Relaxed structures: GaSb/In0.625Al0.375As0.8125Sb0.1875 on In0.55Ga0.45As(001)

Each layer is strained to the substrate's lattice, and an alloy is one quasirandom cell.

Bulk In0.625Al0.375As0.8125Sb0.1875, strained in its (001) plane (6 Al, 13 As, 10 In and 3 Sb atoms), relaxed in r2SCAN+rVV10:
32
Lattice="8.3297 0 0 0 8.3297 0 0 0 12.2605" pbc="T T T"
In 4.1 8.317 0.695
In 0.107 0.072 0.821
Al 4.152 4.175 0.795
In 8.325 4.135 0.909
As 2.222 4.234 2.327
As 6.093 4.23 2.322
As 2.148 8.265 2.435
Sb 6.224 8.278 2.433
Al 2.22 6.217 3.802
In 2.139 2.116 3.9
Al 6.097 6.116 3.889
In 6.2 2.209 3.987
Sb 0.014 6.125 5.271
As 4.138 6.224 5.403
As 0.025 2.195 5.456
As 4.144 2.086 5.566
Al 4.151 4.166 6.846
Al 4.161 8.313 6.839
In 8.324 0.031 6.922
Al 0.012 4.106 6.945
As 2.114 4.135 8.225
As 6.215 4.133 8.226
As 2.219 0.024 8.338
As 6.102 0.025 8.338
In 2.206 6.197 9.801
In 6.117 6.209 9.819
In 2.13 2.134 9.918
In 6.198 2.118 9.94
Sb 0.009 6.243 11.413
As 0.015 2.123 11.476
As 4.149 6.111 11.536
As 4.148 2.213 11.578

A superlattice of the two layers (9 Al, 19 As, 24 Ga, 15 In and 29 Sb atoms), relaxed in r2SCAN:
96
Lattice="8.3297 0 0 0 8.3297 0 0 0 37.3048" pbc="T T T"
Ga 8.328 0.044 0.801
Ga 4.135 4.205 0.829
Ga 4.163 8.275 0.785
Ga 0.03 4.105 0.885
Sb 2.097 4.17 2.45
Sb 6.234 4.171 2.394
Sb 2.084 8.315 2.378
Sb 6.242 8.317 2.375
Ga 2.105 2.06 3.97
Ga 6.221 2.076 3.951
Ga 6.252 6.248 3.967
Ga 2.075 6.262 3.987
Sb 8.324 2.076 5.514
Sb 4.168 6.253 5.543
Sb 4.168 2.072 5.56
Sb 8.324 6.252 5.551
Ga 8.326 0.009 7.11
Ga 4.165 4.168 7.116
Ga 8.328 4.155 7.101
Ga 4.167 8.324 7.128
Sb 2.077 0 8.685
Sb 6.252 0 8.686
Sb 2.076 4.165 8.685
Sb 6.252 4.165 8.686
Ga 2.08 2.081 10.257
Ga 6.25 2.079 10.253
Ga 2.077 6.25 10.261
Ga 6.252 6.252 10.258
Sb 4.168 2.079 11.82
Sb 8.327 2.07 11.831
Sb 4.168 6.255 11.829
Sb 8.326 6.263 11.841
Ga 0.001 0.007 13.439
Ga 4.163 0.009 13.409
Ga 4.182 4.161 13.384
Ga 8.316 4.162 13.382
Sb 2.083 4.16 14.919
Sb 2.098 0.017 15.006
Sb 6.231 0.016 15.005
Sb 6.251 4.156 14.975
Ga 2.105 6.212 16.51
Ga 6.224 6.241 16.547
Ga 2.086 2.133 16.551
Ga 6.243 2.097 16.595
Sb 0.018 6.232 18.041
Sb 0.02 2.118 18.138
Sb 4.148 6.151 18.122
Sb 4.144 2.205 18.153
In 4.081 0.005 19.785
In 0.12 8.294 19.85
Al 4.156 4.191 19.884
In 8.325 4.227 19.939
As 2.209 4.256 21.383
As 6.109 4.257 21.38
As 2.129 8.249 21.506
Sb 6.238 8.262 21.473
In 2.116 2.12 22.943
Al 2.226 6.218 22.879
In 6.222 2.206 23.015
Al 6.091 6.127 22.959
Sb 0.013 6.124 24.33
As 0.022 2.198 24.515
As 4.14 6.227 24.47
As 4.149 2.088 24.582
Al 4.154 4.157 25.887
Al 4.162 8.326 25.883
In 8.324 0.031 25.975
Al 0.012 4.108 26
As 2.12 4.131 27.268
As 6.213 4.13 27.271
As 2.224 0.027 27.383
As 6.098 0.029 27.385
In 2.211 6.196 28.842
In 6.11 6.207 28.859
In 2.132 2.134 28.963
In 6.197 2.12 28.985
Sb 0.007 6.245 30.445
As 0.015 2.122 30.51
As 4.15 2.217 30.623
As 4.149 6.101 30.582
In 4.107 8.314 31.987
In 0.108 0.074 32.115
Al 4.153 4.17 32.112
In 8.326 4.133 32.196
As 2.208 4.221 33.631
As 6.109 4.215 33.628
As 2.151 8.263 33.718
Sb 6.226 8.273 33.727
Al 2.198 6.218 35.08
In 2.13 2.099 35.203
Al 6.119 6.109 35.176
In 6.205 2.194 35.297
Sb 0.018 6.196 36.599
As 4.135 6.213 36.634
As 0.026 2.111 36.779
As 4.139 2.097 36.86
